Relaxed structures: R-3m Bi(01-12) on P63mc CdSe(10-10)

3 cells of Bi(01-12) on 2 of CdSe(10-10), with [2-1-10] along [1-210]; the film is strained by −1.9% and −4.3% in the plane and +1.4% along its normal. The learned potential PET-MAD placed the film on the substrate, for up to three pairs of terminations. DFT then relaxed up to 6 Å on each side of the interface, with the rest of the substrate held and the rest of the film rigid, and the same atoms of each slab alone.

The interface (Bi24Cd24Se24), relaxed in r2SCAN+rVV10:
72
Lattice="4.3285 0 0 0 14.0974 0 0 0 46.08" pbc="T T F"
Se 2.163 4.154 6.592
Se 2.163 11.203 6.592
Cd 2.167 6.536 7.429
Cd 2.167 13.584 7.429
Cd 0 3.524 7.94
Cd 0 10.572 7.94
Se 0.001 0.805 8.06
Se 0.001 7.853 8.06
Se 4.328 4.354 10.494
Se 4.328 11.402 10.494
Cd 0.001 7.003 10.579
Cd 0.001 14.052 10.579
Se 2.164 0.87 11.772
Cd 2.164 3.523 11.772
Se 2.164 7.919 11.772
Cd 2.164 10.571 11.772
Se 2.164 4.394 14.271
Cd 2.164 7.047 14.271
Se 2.164 11.443 14.271
Cd 2.164 14.096 14.271
Se 0 0.87 15.52
Cd 0 3.523 15.52
Se 0 7.919 15.52
Cd 0 10.571 15.52
Se 0 4.394 18.019
Cd 0 7.047 18.019
Se 0 11.443 18.019
Cd 0 14.096 18.019
Se 2.164 0.87 19.269
Cd 2.164 3.523 19.269
Se 2.164 7.919 19.269
Cd 2.164 10.571 19.269
Se 2.164 4.394 21.768
Cd 2.164 7.047 21.768
Se 2.164 11.443 21.768
Cd 2.164 14.096 21.768
Se 0 0.901 22.948
Cd 0 3.549 23.017
Se 0 7.913 22.996
Cd 0 10.566 23.024
Cd 4.327 14.046 25.399
Cd 4.327 7.134 25.512
Se 4.328 4.411 25.551
Se 0.001 11.384 25.552
Cd 2.164 3.181 26.382
Se 2.163 0.647 26.709
Se 2.163 7.832 26.801
Cd 2.165 10.473 26.795
Bi 4.32 5.101 29.409
Bi 4.32 0.403 29.532
Bi 4.32 9.758 29.506
Bi 2.155 11.876 29.753
Bi 2.155 2.471 29.907
Bi 2.155 7.179 29.865
Bi 4.319 4.906 32.488
Bi 4.319 0.162 32.584
Bi 4.319 9.522 32.613
Bi 2.155 2.806 32.946
Bi 2.155 12.14 32.914
Bi 2.155 7.437 33.014
Bi 4.321 0.459 36.055
Bi 4.321 5.158 36.055
Bi 4.321 9.857 36.055
Bi 2.154 2.574 36.275
Bi 2.154 7.273 36.275
Bi 2.154 11.972 36.275
Bi 4.314 0.269 39.108
Bi 4.314 4.968 39.108
Bi 4.314 9.667 39.108
Bi 2.151 2.908 39.468
Bi 2.151 7.607 39.468
Bi 2.151 12.306 39.468

The strained slab of R-3m Bi(01-12) alone (Bi24), relaxed in r2SCAN+rVV10:
24
Lattice="4.3285 0 0 0 14.0974 0 0 0 24" pbc="T T F"
Bi 4.318 0.551 6.987
Bi 4.318 5.25 6.987
Bi 4.318 9.949 6.987
Bi 2.153 2.619 7.446
Bi 2.153 7.318 7.446
Bi 2.153 12.017 7.446
Bi 4.319 0.291 10.063
Bi 4.319 4.99 10.063
Bi 4.319 9.689 10.063
Bi 2.156 2.884 10.493
Bi 2.156 7.583 10.493
Bi 2.155 12.282 10.493
Bi 4.316 0.517 13.611
Bi 4.316 5.216 13.611
Bi 4.316 9.915 13.611
Bi 2.15 2.632 13.831
Bi 2.15 7.331 13.831
Bi 2.15 12.03 13.831
Bi 4.31 0.327 16.665
Bi 4.31 5.026 16.665
Bi 4.31 9.726 16.665
Bi 2.147 2.966 17.025
Bi 2.147 7.665 17.025
Bi 2.147 12.364 17.025
